Relaxed structures from a DFT study of P on Al's site in RuAl (Pm-3m)

They can include metastable forms and reference structures, such as a clean host or a free molecule. Learned potentials proposed many of the starting structures, and made any amorphous part.

A periodic cell (Al63PRu64), relaxed in PBEsol:
128
Lattice="11.9032 0 0 0 11.9032 0 0 0 11.9032" pbc="T T T"
Ru 5.949 5.948 0.001
Ru 8.933 5.948 0.001
Ru 5.949 8.932 0.001
Ru 8.933 8.932 0.001
Ru 0.058 0.056 0.055
Ru 2.921 0.057 0.055
Ru 0.058 2.92 0.055
Ru 2.921 2.919 0.055
P 1.489 1.488 1.487
Al 4.537 1.488 1.487
Al 7.441 1.488 1.487
Al 10.345 1.488 1.487
Al 1.489 4.535 1.487
Al 4.453 4.452 1.487
Al 7.441 4.463 1.487
Al 10.429 4.452 1.487
Al 1.489 7.44 1.487
Al 4.464 7.44 1.487
Al 7.441 7.44 1.487
Al 10.418 7.44 1.487
Al 1.489 10.344 1.487
Al 4.453 10.428 1.487
Al 7.441 10.417 1.487
Al 10.429 10.428 1.487
Ru 0.058 0.056 2.918
Ru 2.921 0.057 2.918
Ru 0.058 2.92 2.918
Ru 2.921 2.92 2.918
Ru 5.95 2.981 2.979
Ru 8.932 2.98 2.979
Ru 2.982 5.948 2.979
Ru 5.949 5.948 2.973
Ru 8.933 5.948 2.972
Ru 11.9 5.948 2.979
Ru 2.982 8.931 2.979
Ru 5.949 8.932 2.973
Ru 8.933 8.932 2.972
Ru 11.9 8.931 2.979
Ru 5.95 11.899 2.979
Ru 8.932 11.899 2.979
Al 1.489 1.488 4.534
Al 4.453 1.488 4.451
Al 7.441 1.488 4.461
Al 10.429 1.488 4.45
Al 1.489 4.452 4.45
Al 4.454 4.453 4.452
Al 7.441 4.467 4.465
Al 10.428 4.453 4.452
Al 1.489 7.44 4.461
Al 4.468 7.44 4.465
Al 7.441 7.44 4.457
Al 10.414 7.44 4.465
Al 1.49 10.428 4.451
Al 4.454 10.427 4.452
Al 7.441 10.413 4.465
Al 10.428 10.427 4.452
Ru 5.949 0.002 5.946
Ru 8.933 0.002 5.946
Ru 2.982 2.981 5.947
Ru 5.949 2.974 5.946
Ru 8.933 2.974 5.946
Ru 11.9 2.981 5.947
Ru 0.004 5.948 5.946
Ru 2.975 5.948 5.946
Ru 5.952 5.951 5.949
Ru 8.93 5.951 5.949
Ru 0.004 8.932 5.946
Ru 2.975 8.932 5.946
Ru 5.952 8.929 5.949
Ru 8.93 8.929 5.949
Ru 2.982 11.899 5.947
Ru 11.9 11.899 5.947
Al 1.489 1.488 7.439
Al 4.464 1.488 7.438
Al 7.441 1.488 7.438
Al 10.418 1.488 7.438
Al 1.489 4.463 7.438
Al 4.468 4.467 7.438
Al 7.441 4.458 7.438
Al 10.414 4.467 7.438
Al 1.489 7.44 7.438
Al 4.459 7.44 7.438
Al 7.441 7.44 7.438
Al 10.423 7.44 7.438
Al 1.489 10.417 7.438
Al 4.468 10.413 7.438
Al 7.441 10.421 7.438
Al 10.414 10.413 7.438
Ru 5.949 0.002 8.93
Ru 8.933 0.002 8.93
Ru 2.982 2.981 8.93
Ru 5.949 2.974 8.93
Ru 8.933 2.974 8.93
Ru 11.9 2.981 8.93
Ru 0.004 5.948 8.93
Ru 2.975 5.948 8.93
Ru 5.952 5.951 8.928
Ru 8.93 5.951 8.927
Ru 0.004 8.932 8.93
Ru 2.975 8.932 8.93
Ru 5.952 8.929 8.928
Ru 8.93 8.929 8.928
Ru 2.982 11.899 8.93
Ru 11.9 11.899 8.93
Al 1.489 1.488 10.342
Al 4.453 1.488 10.426
Al 7.441 1.488 10.415
Al 10.429 1.488 10.426
Al 1.489 4.452 10.426
Al 4.454 4.453 10.425
Al 7.441 4.467 10.411
Al 10.428 4.453 10.425
Al 1.489 7.44 10.415
Al 4.468 7.44 10.411
Al 7.441 7.44 10.42
Al 10.414 7.44 10.411
Al 1.49 10.427 10.426
Al 4.454 10.427 10.425
Al 7.441 10.413 10.411
Al 10.428 10.427 10.425
Ru 5.95 2.981 11.897
Ru 8.932 2.981 11.897
Ru 2.982 5.948 11.898
Ru 11.9 5.948 11.898
Ru 2.982 8.931 11.898
Ru 11.9 8.931 11.898
Ru 5.95 11.899 11.898
Ru 8.932 11.899 11.898
